Relaxed structures: P4/nbm BaAl2Te4(100) on Fm-3m KCl(100)

2 cells of BaAl2Te4(100) on 6 of KCl(100), with [010] along [011]; the film is strained by +3.3% and −1.5% in the plane and −0.6% along its normal. The learned potential PET-MAD placed the film on the substrate, for up to three pairs of terminations. DFT then relaxed up to 6 Å on each side of the interface, with the rest of the substrate held and the rest of the film rigid, and the same atoms of each slab alone.

The interface (20 Al, 10 Ba, 36 Cl, 36 K and 40 Te atoms), relaxed in r2SCAN+rVV10:
142
Lattice="8.8252 0 0 0 13.2377 0 0 0 51.84" pbc="T T F"
Cl 4.41 0.002 6.59
Cl 8.823 0.002 6.59
K 2.205 2.208 6.615
K 6.618 2.208 6.615
Cl 4.41 4.414 6.59
Cl 8.823 4.414 6.59
K 2.205 6.621 6.615
K 6.618 6.621 6.615
Cl 4.41 8.827 6.59
Cl 8.823 8.827 6.59
K 2.205 11.033 6.615
K 6.618 11.033 6.615
K 0.007 0.005 9.707
K 4.42 0.005 9.707
Cl 2.209 2.209 9.708
Cl 6.621 2.209 9.708
K 0.007 4.418 9.707
K 4.42 4.418 9.707
Cl 2.209 6.622 9.708
Cl 6.621 6.622 9.708
K 0.007 8.83 9.707
K 4.42 8.83 9.707
Cl 2.209 11.035 9.708
Cl 6.621 11.035 9.708
Cl 0 0 12.832
Cl 4.413 0 12.832
K 2.206 2.206 12.832
K 6.619 2.206 12.832
Cl 0 4.413 12.832
Cl 4.413 4.413 12.832
K 2.206 6.619 12.832
K 6.619 6.619 12.832
Cl 0 8.825 12.832
Cl 4.413 8.825 12.832
K 2.206 11.031 12.832
K 6.619 11.031 12.832
K 0 0 15.952
K 4.413 0 15.952
Cl 2.206 2.206 15.952
Cl 6.619 2.206 15.952
K 0 4.413 15.952
K 4.413 4.413 15.952
Cl 2.206 6.619 15.952
Cl 6.619 6.619 15.952
K 0 8.825 15.952
K 4.413 8.825 15.952
Cl 2.206 11.031 15.952
Cl 6.619 11.031 15.952
K 2.201 2.201 18.997
K 6.612 2.2 19.037
K 6.613 6.59 19.034
K 6.612 11.042 19.026
Cl 4.36 0.024 19.054
Cl 0.041 4.375 19.064
K 2.207 6.624 19.129
Cl 4.407 8.813 19.058
Cl 8.823 8.825 19.051
K 2.2 11.01 19.126
Cl 0.036 0.023 19.171
Cl 4.365 4.378 19.177
Cl 6.608 2.193 22.024
Cl 6.718 6.597 22.024
Cl 6.517 11.038 22.015
K 0.01 4.394 22.175
K 4.47 8.775 22.182
K 8.771 8.859 22.167
K 4.393 13.233 22.151
Cl 2.206 6.609 22.269
Cl 2.198 11.022 22.267
K 4.55 4.482 22.449
K 8.679 13.148 22.425
Cl 2.191 2.186 23.504
Te 5.144 0.393 25.456
Te 8 3.883 25.461
Te 4.961 7.135 25.496
Te 8.181 10.37 25.501
Ba 2.159 2.147 26.649
Al 6.573 2.134 26.763
Al 6.575 8.748 26.793
Al 6.491 5.47 26.865
Al 6.65 12.042 26.86
Ba 2.155 8.751 27.004
Te 8.114 0.527 28.202
Te 5.035 3.744 28.208
Te 8.021 7.091 28.261
Te 5.128 10.409 28.255
Te 3.596 0.471 29.616
Te 0.721 3.792 29.615
Te 3.645 7.086 29.668
Te 0.674 10.414 29.666
Al 2.16 2.131 31.07
Ba 6.569 2.128 31.067
Al 2.157 5.441 31.063
Al 2.16 8.75 31.07
Ba 6.569 8.747 31.067
Al 2.157 12.06 31.063
Te 0.69 0.468 32.495
Te 3.626 3.798 32.496
Te 0.69 7.086 32.495
Te 3.626 10.417 32.496
Te 5.1 0.467 33.882
Te 8.04 3.794 33.881
Te 5.1 7.085 33.882
Te 8.04 10.413 33.881
Ba 2.155 2.131 35.311
Al 6.57 2.13 35.306
Al 6.567 5.438 35.312
Ba 2.155 8.749 35.311
Al 6.57 8.749 35.306
Al 6.567 12.057 35.312
Te 8.029 0.47 36.74
Te 5.106 3.788 36.741
Te 8.029 7.089 36.74
Te 5.106 10.406 36.741
Te 3.621 0.472 38.127
Te 0.696 3.789 38.128
Te 3.621 7.091 38.127
Te 0.696 10.408 38.128
Al 2.16 2.131 39.562
Ba 6.569 2.128 39.56
Al 2.157 5.441 39.556
Al 2.16 8.75 39.562
Ba 6.569 8.747 39.56
Al 2.157 12.06 39.556
Te 0.683 0.463 40.974
Te 3.637 3.801 40.971
Te 0.683 7.082 40.974
Te 3.637 10.42 40.971
Te 5.109 0.478 42.431
Te 8.038 3.783 42.43
Te 5.109 7.097 42.431
Te 8.038 10.402 42.43
Ba 2.159 2.128 43.645
Ba 2.159 8.747 43.645
Al 6.57 2.131 43.908
Al 6.568 5.439 43.88
Al 6.57 8.75 43.908
Al 6.568 12.058 43.88
Te 8.099 0.48 45.244
Te 8.099 7.099 45.244
Te 5.045 3.779 45.251
Te 5.045 10.398 45.251

The strained slab of P4/nbm BaAl2Te4(100) alone (20 Al, 10 Ba and 40 Te atoms), relaxed in r2SCAN+rVV10:
70
Lattice="8.8252 0 0 0 13.2377 0 0 0 33.6" pbc="T T F"
Te 5.06 0.476 6.858
Te 8.08 3.785 6.857
Te 5.06 7.095 6.858
Te 8.08 10.404 6.857
Al 6.571 2.13 8.211
Al 6.571 5.441 8.236
Al 6.571 8.749 8.211
Al 6.571 12.059 8.236
Ba 2.159 2.134 8.426
Ba 2.159 8.753 8.426
Te 8.034 0.48 9.688
Te 5.109 3.782 9.689
Te 8.034 7.099 9.688
Te 5.109 10.4 9.689
Te 3.634 0.465 11.138
Te 0.682 3.796 11.14
Te 3.634 7.084 11.138
Te 0.682 10.415 11.14
Al 2.157 5.441 12.549
Al 2.157 12.06 12.549
Al 2.16 2.131 12.556
Ba 6.569 2.128 12.553
Al 2.16 8.75 12.556
Ba 6.569 8.747 12.553
Te 0.69 0.468 13.981
Te 3.626 3.798 13.982
Te 0.69 7.086 13.981
Te 3.626 10.417 13.982
Te 5.1 0.467 15.368
Te 8.04 3.794 15.367
Te 5.1 7.085 15.368
Te 8.04 10.413 15.367
Ba 2.155 2.131 16.797
Al 6.57 2.13 16.791
Al 6.567 5.438 16.798
Ba 2.155 8.749 16.797
Al 6.57 8.749 16.791
Al 6.567 12.057 16.798
Te 8.029 0.47 18.226
Te 5.106 3.788 18.227
Te 8.029 7.089 18.226
Te 5.106 10.406 18.227
Te 3.621 0.472 19.613
Te 0.696 3.789 19.614
Te 3.621 7.091 19.613
Te 0.696 10.408 19.614
Al 2.16 2.131 21.048
Ba 6.569 2.128 21.046
Al 2.157 5.441 21.042
Al 2.16 8.75 21.048
Ba 6.569 8.747 21.046
Al 2.157 12.06 21.042
Te 0.683 0.463 22.46
Te 3.637 3.801 22.457
Te 0.683 7.082 22.46
Te 3.637 10.42 22.457
Te 5.109 0.478 23.917
Te 8.038 3.783 23.916
Te 5.109 7.097 23.917
Te 8.038 10.402 23.916
Ba 2.159 2.128 25.131
Ba 2.159 8.747 25.131
Al 6.57 2.131 25.394
Al 6.568 5.439 25.366
Al 6.57 8.75 25.394
Al 6.568 12.058 25.366
Te 8.099 0.48 26.73
Te 5.045 3.779 26.736
Te 8.099 7.099 26.73
Te 5.045 10.398 26.736
